Relaxed structures from a DFT study of an O vacancy near the interface of amorphous HfO2 on amorphous InGaZnO4

They can include metastable forms and reference structures, such as a clean host or a free molecule. Learned potentials proposed many of the starting structures, and made any amorphous part.

A reaction's end (Ga20H2Hf40In20O159Zn20), relaxed in r2SCAN:
261
Lattice="11 0 0 0 11 0 0 0 26.3517" pbc="T T T"
O 7.849 1.038 0.011
O 6.035 8.413 0.108
O 4.512 5.607 0.339
In 1.756 9.362 0.255
O 5.172 0.11 0.422
Ga 0.904 4.438 0.717
O 3.423 8.219 0.693
In 9.409 2.257 0.822
O 10.399 5.651 0.877
Zn 5.201 2.062 0.958
O 0.299 8.003 1.205
O 7.603 9.81 1.527
Zn 6.99 7.59 1.63
O 7.169 5.49 1.715
In 1.857 1.158 1.8
In 4.814 9.597 1.788
O 0.693 10.398 1.82
O 1.899 5.561 1.936
In 9.672 9.613 1.886
Zn 7.208 0.638 2.024
In 3.804 6.491 2.045
O 6.697 2.524 2.143
O 0.918 3.038 2.057
O 3.66 2.232 2.175
Ga 9.003 5.557 2.17
O 8.809 7.493 2.297
O 9.261 3.719 2.579
Ga 0.709 6.855 2.588
O 9.203 0.946 2.651
O 3.133 10.55 2.654
O 5.3 7.78 2.793
Zn 2.88 3.812 2.931
Zn 6.176 4.199 2.929
O 5.767 10.965 3.343
O 4.479 4.932 3.448
O 1.889 7.919 3.544
Ga 1.562 9.872 3.558
Zn 4.138 0.992 3.702
O 10.442 5.986 3.656
Zn 8.192 2.447 3.751
In 0.039 3.882 3.831
O 10.349 9.356 3.949
O 1.16 0.78 4.081
In 9.105 7.6 4.525
In 10.146 0.428 4.634
O 1.912 4.24 4.579
O 7.544 5.928 4.622
O 7.328 8.748 4.585
In 5.86 7.233 4.751
Ga 6.781 10.435 4.767
O 6.754 3.13 4.854
O 10.079 2.671 5.185
O 2.471 9.78 5.246
O 8.137 0.627 5.276
O 3.686 1.923 5.349
O 3.901 6.831 5.344
Ga 2.511 7.964 5.39
In 3.606 4.722 5.629
Ga 7.127 4.609 5.86
In 2.025 0.72 6.117
Zn 5.401 2.157 6.084
O 5.872 10.958 6.293
O -0.001 10.748 6.499
O 5.445 4.823 6.594
H 6.313 7.57 6.561
O 9.523 7.614 6.578
O 1.42 7.507 6.763
Zn 0.024 8.838 6.873
Ga 10.428 3.131 6.96
H 4.338 8.585 7.028
Ga 7.66 0.845 7.119
O 10.618 4.899 7.342
O 8.073 4.776 7.418
Ga 4.734 10.004 7.444
Zn 1.28 5.772 7.495
O 0.873 2.032 7.579
O 2.786 4.635 7.584
Zn 5.762 6.522 7.639
O 6.406 2.112 7.712
O 9.098 2.098 7.767
Ga 9.188 6.264 7.784
O 3.136 10.941 7.795
O 8.488 10.488 8.053
In 10.384 0.435 8.45
O 7.526 7.03 8.732
O 0.56 9.504 8.835
In 7.75 3.381 8.999
O 5.73 10.29 8.983
Zn 1.909 2.36 9.145
Ga 3.792 4.654 9.169
O 4.663 6.319 9.178
In 7.535 9.071 9.197
Ga 2.332 10.054 9.23
Zn 5.443 1.373 9.367
O 10.289 6.717 9.351
O 3.847 2.804 9.473
O 3.554 8.859 9.938
Ga 10.853 8.371 10.138
O 6.303 4.385 10.246
O 2.036 0.504 10.266
O 7.165 1.803 10.268
O 2.453 5.492 10.306
O 10.104 0.933 10.423
O 9.193 3.916 10.503
In 6.381 6.455 10.583
O 9.213 9.085 10.632
Ga 3.101 7.198 10.702
Ga 9.691 5.666 10.772
O 1.329 2.829 10.963
O 6.436 8.642 10.986
Ga 4.916 9.796 10.958
O 4.92 0.637 11.133
O 1.347 7.962 11.155
In 8.334 0.548 11.353
In 3.324 1.855 11.508
Zn 0.624 0.568 11.608
Ga 1.731 4.439 11.742
O 8.256 6.399 11.662
Zn 6.756 3.251 11.766
O 4.567 6.724 11.905
O 0.018 5.244 11.964
O 3.498 3.847 12.26
In 9.884 3.213 12.407
In 8.588 8.412 12.584
O 0.175 9.922 12.584
O 4.244 9.415 12.679
O 7.934 2.123 12.878
Ga 4.495 5.185 12.895
Ga 1.013 8.331 13.023
O 8.006 10.461 13.048
O 10.765 1.546 13.213
O 6.209 4.506 13.227
O 2.609 0.977 13.276
O 10.371 7.481 13.446
Zn 5.496 8.215 13.395
O 2.008 6.675 13.453
O 1.168 3.898 13.627
Zn 7.784 5.767 13.712
O 7.185 7.59 13.83
O 9.39 4.561 14.002
Zn 10.24 10.717 13.99
Hf 0.209 5.707 14.15
Zn 3.316 10.3 14.091
Hf 1.441 2.092 14.459
Hf 7.419 0.96 14.625
O 4.258 5.503 14.73
O 1.862 8.858 14.718
O 5.661 2.248 15.067
Hf 2.999 7.113 15.252
O 4.702 8.222 15.257
Hf 5.686 4.232 15.393
O 8.954 10.872 15.418
O 0.661 0.303 15.514
O 8.431 2.351 15.727
O 7.348 5.223 15.727
O 6.084 10.826 15.713
O 2.887 2.598 15.833
O 1.647 5.644 15.837
O 0.108 2.778 15.94
O 10.188 6.011 15.932
O 3.353 10.723 16.006
Hf 9.192 4.255 16.204
Hf 4.524 1.25 16.507
Hf 10.005 1.157 16.583
Hf 5.835 9.021 16.722
Hf 1.331 9.735 16.691
O 7.532 8.073 16.901
O 2.417 7.858 17.119
O 10.819 8.27 17.118
O 5.381 4.275 17.332
Hf 0.606 6.416 17.442
Hf 1.772 3.355 17.461
O 10.896 4.338 17.649
O 10.49 10.609 17.838
O 5.096 7.394 17.864
O 5.858 1.463 18.021
O 8.321 4.601 17.982
Hf 6.77 6.1 18.103
Hf 9.053 8.768 18.119
O 3.475 2.272 18.246
O 9.347 1.995 18.31
O 2.28 10.279 18.322
O 2.127 5.145 18.543
O 5.12 9.913 18.488
O 7.982 10.419 18.569
O 1.034 1.992 18.66
Hf 3.562 8.5 18.977
Hf 5.229 3.216 19.123
O 8.141 7.181 19.159
Hf 9.846 3.801 19.308
O 10.613 6.121 19.317
Hf 9.673 0.442 19.643
Hf 6.319 0.253 19.723
Hf 2.557 0.851 19.66
O 5.865 5.299 19.673
O 1.682 7.776 19.669
O 9.992 8.895 19.976
O 6.854 2.504 20.14
O 4.561 1.274 20.355
Hf 1.416 5.769 20.363
O 0.512 0.171 20.604
O 8.663 4.803 20.553
O 4.288 7.605 20.625
O 2.995 9.923 20.595
O 4.159 3.845 20.742
O 0.452 4.042 20.725
O 9.681 2.229 20.786
O 8.115 0.183 20.924
Hf 9.288 6.729 20.885
Hf 0.812 9.123 21.026
O 2.27 2.002 21.368
O 5.987 9.935 21.431
Hf 4.718 5.727 21.539
Hf 7.556 3.539 21.71
O 0.196 7.033 21.745
O 7.916 7.854 21.83
Hf 0.386 2.263 21.87
O 2.582 5.95 21.976
Hf 4.189 9.237 22.221
Hf 4.13 2.341 22.27
O 6.555 5.221 22.252
Hf 7.908 9.798 22.389
O 2.09 8.701 22.605
O 10.085 9.56 22.58
O 4.009 0.237 22.816
O 6.161 2.415 22.83
O 9.018 5.693 22.86
O 4.184 4.299 23.146
O 5.088 7.409 23.065
O 8.679 2.964 23.301
O 0.605 0.841 23.449
Hf 1.559 6.966 23.436
O 0.385 3.429 23.52
Hf 7.321 6.735 23.535
O 8.521 0.118 24.002
O 7.271 8.759 24.116
O 3.261 2.171 24.269
Hf 9.682 4.486 24.386
Hf 10.404 10.444 24.374
O 6.118 0.301 24.514
O 3.972 9.279 24.511
Hf 7.267 2.023 24.565
O 0.142 6.055 24.63
O 2.991 6.327 24.695
Hf 4.12 0.264 24.832
O 5.974 5.867 24.823
O 0.633 8.668 24.921
Hf 1.17 2.117 24.988
Hf 3.989 4.308 25.096
Hf 4.633 7.418 25.226
O 8.564 6.371 25.254
O 5.571 3.04 25.64
O 8.229 3.625 25.676
Hf 7.264 10.036 25.767
O 10.76 0.886 25.913
Hf 10.21 7.317 25.91
O 9.315 9.276 25.94
O 10.758 3.404 25.957
O 2.258 3.721 26
O 2.361 0.422 26.071
Zn 6.784 4.848 26.281

A reaction's end (Ga20H2Hf40In20O159Zn20), relaxed in r2SCAN:
261
Lattice="11 0 0 0 11 0 0 0 26.3517" pbc="T T T"
O 7.834 1.053 0.036
O 6.034 8.423 0.095
In 1.751 9.389 0.233
O 5.168 0.13 0.432
O 4.492 5.634 0.355
Ga 0.912 4.431 0.739
O 3.419 8.246 0.673
In 9.409 2.263 0.855
O 10.43 5.689 0.948
Zn 5.228 2.071 0.986
O 0.269 8.054 1.166
O 7.59 9.807 1.536
Zn 7.002 7.572 1.591
O 7.175 5.476 1.713
In 1.877 1.195 1.806
In 4.833 9.598 1.781
O 0.69 10.437 1.795
In 9.668 9.638 1.874
O 1.912 5.541 1.951
In 3.764 6.544 2.045
Zn 7.232 0.629 2.075
O 0.921 3.057 2.1
O 3.68 2.271 2.207
Ga 8.993 5.557 2.248
O 6.681 2.497 2.259
O 8.803 7.502 2.316
Ga 0.654 6.833 2.492
O 9.215 0.933 2.643
O 9.256 3.715 2.64
O 3.146 10.571 2.62
O 5.33 7.773 2.758
Zn 6.191 4.217 2.945
Zn 2.898 3.833 3
O 1.893 7.934 3.354
O 5.784 10.911 3.379
O 4.517 4.987 3.497
Ga 1.551 9.903 3.488
Zn 4.156 0.969 3.687
O 10.466 5.996 3.672
Zn 8.155 2.48 3.848
In 0.078 3.91 3.884
O 10.319 9.371 3.937
O 1.17 0.792 4.074
O 7.673 5.932 4.547
In 9.126 7.618 4.544
In 10.163 0.447 4.631
O 1.97 4.295 4.665
In 5.86 7.14 4.698
O 7.27 8.666 4.819
Ga 6.774 10.387 4.824
O 6.682 3.238 4.973
O 8.124 0.653 5.247
O 10.084 2.675 5.2
Ga 2.364 7.917 5.199
O 2.389 9.725 5.176
O 3.866 6.98 5.258
O 3.686 1.815 5.357
In 3.751 4.882 5.617
Ga 7.197 4.735 5.896
In 2.078 0.604 6.138
Zn 5.381 2.016 6.1
O 5.649 5.615 6.391
O 1.182 7.293 6.394
O 5.914 10.931 6.364
O 0.018 10.717 6.495
O 9.462 7.641 6.615
Zn 0.034 8.792 6.845
Ga 10.454 3.092 6.984
Ga 7.681 0.855 7.123
Zn 1.401 5.597 7.285
O 8.156 4.755 7.442
O 10.689 4.849 7.375
Ga 4.956 9.68 7.493
O 0.92 1.985 7.582
O 3.058 4.682 7.58
O 6.415 2.147 7.699
Zn 5.489 7.226 7.656
O 3.253 10.575 7.684
O 9.118 2.078 7.79
Ga 9.201 6.279 7.803
O 8.52 10.494 8.038
H 2.089 7.484 8.428
In 10.427 0.392 8.452
H 2.789 7.22 8.451
O 7.438 7.099 8.636
O 0.624 9.421 8.798
In 7.723 3.384 8.98
O 5.786 10.345 9.072
Zn 1.94 2.345 9.154
O 4.611 6.456 9.233
In 7.582 9.099 9.217
Ga 2.416 9.984 9.223
Ga 4.026 4.615 9.278
Zn 5.434 1.329 9.372
O 10.242 6.691 9.37
O 3.871 2.726 9.464
O 6.072 4.394 10.121
Ga 10.896 8.331 10.132
O 3.621 8.889 10.084
O 2.067 0.474 10.186
O 7.14 1.856 10.279
O 10.114 0.912 10.415
O 2.593 5.382 10.391
In 6.383 6.482 10.519
O 9.062 3.92 10.556
O 9.268 9.065 10.616
Ga 3.186 7.146 10.687
Ga 9.68 5.64 10.792
O 1.364 2.762 10.984
O 6.517 8.652 11.037
Ga 4.992 9.815 11.047
O 1.382 7.885 11.134
O 5.001 0.657 11.237
In 8.328 0.581 11.344
In 3.349 1.803 11.522
Zn 0.659 0.572 11.586
O 8.217 6.377 11.632
Zn 6.687 3.238 11.727
Ga 1.764 4.375 11.771
O 0.016 5.164 11.946
O 4.628 6.711 11.95
O 3.531 3.76 12.342
In 9.841 3.197 12.438
In 8.565 8.399 12.54
O 0.242 9.917 12.568
O 4.336 9.427 12.763
O 7.912 2.115 12.877
Ga 4.509 5.152 12.893
Ga 1.035 8.303 12.995
O 8.064 10.462 13.03
O 10.754 1.534 13.207
O 6.232 4.475 13.2
O 2.572 0.923 13.263
O 10.382 7.449 13.383
Zn 5.525 8.155 13.445
O 2.017 6.648 13.458
O 1.177 3.884 13.64
Zn 7.784 5.754 13.711
O 7.237 7.58 13.864
Zn 10.226 10.692 13.943
O 9.388 4.558 14.008
Hf 0.216 5.693 14.141
Zn 3.319 10.281 14.11
Hf 1.438 2.064 14.455
Hf 7.42 0.948 14.623
O 4.278 5.484 14.729
O 1.869 8.827 14.721
O 5.66 2.229 15.074
Hf 3.004 7.089 15.259
O 4.716 8.181 15.295
Hf 5.696 4.213 15.396
O 8.959 10.86 15.404
O 0.661 0.286 15.514
O 8.43 2.341 15.721
O 7.354 5.204 15.725
O 6.09 10.812 15.722
O 2.883 2.566 15.832
O 1.655 5.621 15.846
O 0.106 2.765 15.938
O 10.199 6.001 15.924
O 3.354 10.7 16.022
Hf 9.197 4.245 16.207
Hf 4.524 1.233 16.513
Hf 10.005 1.139 16.573
Hf 5.84 9.015 16.739
Hf 1.334 9.72 16.688
O 7.53 8.053 16.915
O 2.417 7.84 17.126
O 10.819 8.258 17.121
O 5.383 4.271 17.333
Hf 0.608 6.405 17.442
Hf 1.77 3.345 17.454
O 10.895 4.33 17.65
O 10.483 10.598 17.839
O 5.1 7.394 17.896
O 5.859 1.464 18.027
O 8.324 4.598 17.986
Hf 6.769 6.096 18.111
Hf 9.054 8.759 18.123
O 3.474 2.268 18.247
O 9.348 1.99 18.303
O 2.268 10.269 18.329
O 2.124 5.133 18.55
O 5.11 9.918 18.496
O 7.975 10.407 18.569
O 1.033 1.988 18.661
Hf 3.56 8.496 18.984
Hf 5.222 3.215 19.127
O 8.139 7.173 19.17
Hf 9.843 3.797 19.311
O 10.613 6.115 19.32
Hf 9.669 0.44 19.638
Hf 6.314 0.253 19.725
Hf 2.553 0.848 19.661
O 5.865 5.29 19.681
O 1.682 7.771 19.678
O 9.991 8.884 19.98
O 6.847 2.506 20.147
O 4.557 1.278 20.359
Hf 1.413 5.762 20.365
O 0.508 0.169 20.605
O 8.668 4.801 20.568
O 4.283 7.606 20.639
O 2.99 9.924 20.602
O 0.447 4.038 20.735
O 9.683 2.222 20.781
O 4.153 3.849 20.75
O 8.11 0.183 20.92
Hf 9.283 6.733 20.891
Hf 0.813 9.121 21.024
O 2.266 2.001 21.37
O 5.98 9.94 21.437
Hf 4.708 5.729 21.547
Hf 7.539 3.548 21.712
O 0.189 7.034 21.751
O 7.907 7.856 21.834
Hf 0.382 2.258 21.87
O 2.574 5.949 21.982
Hf 4.182 9.244 22.229
Hf 4.123 2.348 22.276
O 6.548 5.232 22.26
Hf 7.901 9.802 22.389
O 2.086 8.7 22.608
O 10.069 9.572 22.58
O 4.007 0.245 22.821
O 6.154 2.424 22.845
O 9.01 5.708 22.88
O 5.084 7.42 23.078
O 4.181 4.307 23.16
O 8.673 2.972 23.294
Hf 1.547 6.968 23.438
O 0.609 0.844 23.452
O 0.372 3.428 23.53
Hf 7.309 6.745 23.544
O 8.51 0.141 24.006
O 7.278 8.77 24.12
O 3.259 2.18 24.271
Hf 9.68 4.482 24.383
Hf 10.394 10.456 24.37
O 6.113 0.309 24.522
O 3.958 9.294 24.516
Hf 7.273 2.023 24.569
O 0.129 6.058 24.643
O 2.978 6.332 24.699
Hf 4.117 0.28 24.837
O 5.958 5.869 24.832
O 0.617 8.68 24.906
Hf 1.164 2.125 24.995
Hf 3.993 4.317 25.113
Hf 4.616 7.427 25.231
O 8.544 6.364 25.283
O 5.574 3.052 25.67
O 8.236 3.619 25.678
Hf 7.258 10.05 25.774
O 10.745 0.903 25.905
Hf 10.192 7.328 25.904
O 9.302 9.293 25.935
O 10.755 3.423 25.985
O 2.262 3.712 26.014
O 2.356 0.45 26.074
Zn 6.809 4.864 26.269

A reaction's end (Ga20H2Hf40In20O159Zn20), relaxed in r2SCAN:
261
Lattice="11 0 0 0 11 0 0 0 26.3517" pbc="T T T"
O 7.877 1.062 0.049
O 6.036 8.441 0.087
In 1.695 9.377 0.249
O 4.388 5.711 0.403
O 5.16 0.139 0.461
O 3.414 8.311 0.634
Ga 0.861 4.372 0.731
In 9.506 2.196 0.893
O 10.371 5.625 0.897
Zn 5.182 2.071 0.975
O 0.213 7.989 1.159
O 7.624 9.804 1.528
Zn 6.968 7.524 1.554
O 7.155 5.455 1.675
In 4.835 9.608 1.798
In 1.856 1.115 1.92
In 9.676 9.545 1.897
O 0.711 10.341 1.88
O 0.739 2.905 2.014
O 1.85 5.42 1.984
Zn 7.227 0.621 2.056
In 3.616 6.659 2.095
O 3.642 2.255 2.226
Ga 8.973 5.539 2.241
O 6.612 2.473 2.266
O 8.754 7.47 2.328
Ga 0.665 6.814 2.528
O 9.221 3.704 2.635
O 9.191 0.937 2.71
O 5.319 7.771 2.726
O 3.181 10.53 2.761
Zn 6.15 4.214 2.877
Zn 2.977 3.873 2.966
O 2.014 7.859 3.201
O 5.825 10.888 3.398
O 4.55 5.059 3.549
Ga 1.649 9.687 3.572
Zn 4.212 0.976 3.712
O 10.461 5.97 3.668
Zn 8.146 2.446 3.792
In 0.078 3.867 3.835
O 10.273 9.294 3.966
O 1.163 0.694 4.107
O 7.688 5.868 4.483
In 10.148 0.375 4.648
O 1.984 4.155 4.603
In 5.812 6.976 4.593
In 9.091 7.581 4.566
O 7.186 8.556 4.898
Ga 6.766 10.303 4.852
O 6.722 3.156 4.954
O 10.128 2.686 5.234
O 3.804 6.981 5.228
O 8.12 0.547 5.304
O 3.689 1.797 5.37
O 2.227 9.63 5.37
In 3.596 4.922 5.666
Ga 7.261 4.66 5.827
In 1.983 0.695 6.115
Zn 5.392 2.075 6.069
Ga 2.861 8.153 6.186
O 5.687 5.519 6.347
O 5.844 10.946 6.333
O 10.952 10.713 6.54
O 9.684 7.542 6.593
Zn 0.147 8.792 6.941
Ga 10.492 3.159 7.001
Ga 7.699 0.886 7.132
H 4.205 8.662 7.091
O 8.311 4.695 7.308
O 1.627 7.506 7.335
H 6.328 8.417 7.489
O 0.911 2 7.605
O 3.128 4.626 7.643
O 10.868 4.86 7.567
Ga 4.77 10.103 7.572
O 6.423 2.168 7.683
O 9.136 2.105 7.784
Ga 9.415 6.189 7.82
Zn 5.956 6.835 7.757
O 3.089 10.893 7.798
Zn 1.529 5.703 8.157
O 8.447 10.547 8.152
In 10.379 0.443 8.483
O 7.745 6.832 8.827
In 7.762 3.428 8.94
O 0.545 9.589 8.918
Zn 1.987 2.345 9.134
In 7.539 8.975 9.105
O 5.712 10.439 9.093
O 4.699 6.471 9.211
Ga 4.151 4.601 9.267
Ga 2.327 10.057 9.292
Zn 5.449 1.423 9.428
O 10.437 6.716 9.42
O 3.896 2.723 9.509
O 3.628 8.927 9.924
O 6.076 4.401 10.062
O 2.471 5.492 10.13
Ga 10.9 8.397 10.198
O 2.099 0.505 10.34
O 7.165 1.915 10.267
O 10.064 0.984 10.461
O 9.074 3.988 10.517
In 6.411 6.462 10.639
Ga 3.222 7.201 10.562
O 9.216 9.048 10.617
Ga 9.687 5.703 10.786
O 1.334 2.83 10.92
O 6.463 8.645 10.919
Ga 4.973 9.857 10.996
O 1.455 7.975 11.131
In 8.261 0.533 11.309
O 5.039 0.7 11.306
Zn 0.614 0.589 11.594
In 3.355 1.849 11.554
Ga 1.74 4.452 11.647
Zn 6.685 3.226 11.728
O 8.252 6.386 11.707
O 0.034 5.208 11.932
O 4.575 6.731 11.886
O 3.52 3.921 12.116
In 9.848 3.176 12.359
O 0.196 9.901 12.542
In 8.617 8.428 12.587
O 4.286 9.424 12.698
O 7.932 2.111 12.854
Ga 4.469 5.216 12.902
Ga 1.074 8.316 12.994
O 7.942 10.449 13.004
O 6.191 4.5 13.138
O 10.798 1.558 13.204
O 2.645 0.994 13.319
O 10.417 7.458 13.385
Zn 5.533 8.248 13.438
O 2.04 6.661 13.456
O 1.252 3.909 13.601
Zn 7.802 5.752 13.699
O 7.212 7.591 13.828
O 9.431 4.532 13.969
Zn 10.317 10.716 13.978
Hf 0.243 5.679 14.123
Zn 3.342 10.304 14.107
Hf 1.451 2.121 14.457
Hf 7.42 0.939 14.59
O 4.277 5.495 14.73
O 1.881 8.856 14.707
O 5.658 2.237 15.05
Hf 3.006 7.112 15.263
O 4.715 8.213 15.278
Hf 5.698 4.213 15.387
O 8.976 10.861 15.354
O 0.672 0.296 15.506
O 7.375 5.176 15.644
O 8.432 2.331 15.702
O 6.096 10.817 15.715
O 2.896 2.602 15.847
O 1.663 5.633 15.84
O 0.105 2.775 15.931
O 10.205 5.992 15.898
O 3.366 10.714 16.025
Hf 9.206 4.238 16.179
Hf 4.53 1.248 16.51
Hf 10 1.144 16.557
Hf 5.84 9.024 16.745
Hf 1.329 9.73 16.697
O 7.523 8.046 16.91
O 2.409 7.856 17.12
O 10.811 8.258 17.109
O 5.412 4.276 17.324
Hf 0.597 6.405 17.43
Hf 1.775 3.353 17.471
O 10.893 4.333 17.647
O 10.485 10.601 17.814
O 8.316 4.614 17.947
O 5.087 7.395 17.882
O 5.857 1.466 18.026
Hf 6.756 6.101 18.133
Hf 9.048 8.757 18.121
O 9.342 1.986 18.285
O 3.478 2.28 18.258
O 2.267 10.277 18.33
O 5.113 9.914 18.502
O 7.97 10.407 18.545
O 2.119 5.145 18.55
O 1.036 1.987 18.66
Hf 3.553 8.499 18.993
Hf 5.224 3.215 19.137
O 8.124 7.185 19.182
Hf 9.829 3.787 19.295
O 10.594 6.13 19.307
Hf 9.673 0.429 19.629
Hf 6.314 0.251 19.728
Hf 2.56 0.851 19.671
O 5.848 5.297 19.687
O 1.671 7.779 19.676
O 9.982 8.926 19.965
O 6.848 2.509 20.152
O 4.563 1.276 20.362
Hf 1.391 5.771 20.362
O 8.639 4.79 20.535
O 0.513 0.171 20.602
O 4.273 7.601 20.638
O 2.996 9.929 20.601
O 0.427 4.042 20.722
O 9.691 2.211 20.755
O 4.164 3.838 20.77
O 8.111 0.173 20.908
Hf 9.265 6.705 20.895
Hf 0.8 9.127 21.024
O 2.268 2.003 21.375
O 5.984 9.931 21.433
Hf 4.682 5.727 21.568
Hf 7.535 3.549 21.725
O 0.167 7.032 21.742
O 7.906 7.838 21.843
Hf 0.379 2.25 21.868
O 2.555 5.947 21.976
Hf 4.182 9.243 22.236
Hf 4.122 2.344 22.303
O 6.52 5.217 22.272
Hf 7.903 9.786 22.381
O 2.076 8.7 22.598
O 10.07 9.561 22.567
O 4.023 0.245 22.828
O 6.156 2.43 22.863
O 8.97 5.66 22.858
O 5.083 7.404 23.076
O 4.151 4.301 23.189
O 8.703 2.914 23.258
Hf 1.529 6.972 23.438
O 0.602 0.827 23.453
O 0.395 3.411 23.518
Hf 7.267 6.734 23.549
O 8.508 0.123 24.009
O 7.26 8.771 24.106
O 3.251 2.145 24.288
Hf 9.686 4.439 24.348
Hf 10.394 10.428 24.369
O 3.964 9.29 24.485
O 6.112 0.318 24.561
Hf 7.298 2.011 24.572
O 0.103 6.034 24.608
O 2.956 6.349 24.687
Hf 4.114 0.263 24.857
O 5.906 5.865 24.866
O 0.612 8.648 24.898
Hf 1.185 2.083 25.005
Hf 3.978 4.356 25.151
O 8.501 6.37 25.257
Hf 4.587 7.441 25.265
O 8.229 3.619 25.614
O 5.555 3.086 25.698
Hf 7.282 10.04 25.773
O 10.78 0.826 25.925
O 10.735 3.364 25.933
Hf 10.165 7.284 25.881
O 9.3 9.259 25.912
O 2.244 3.709 26.013
O 2.368 0.424 26.117
Zn 6.828 4.835 26.235
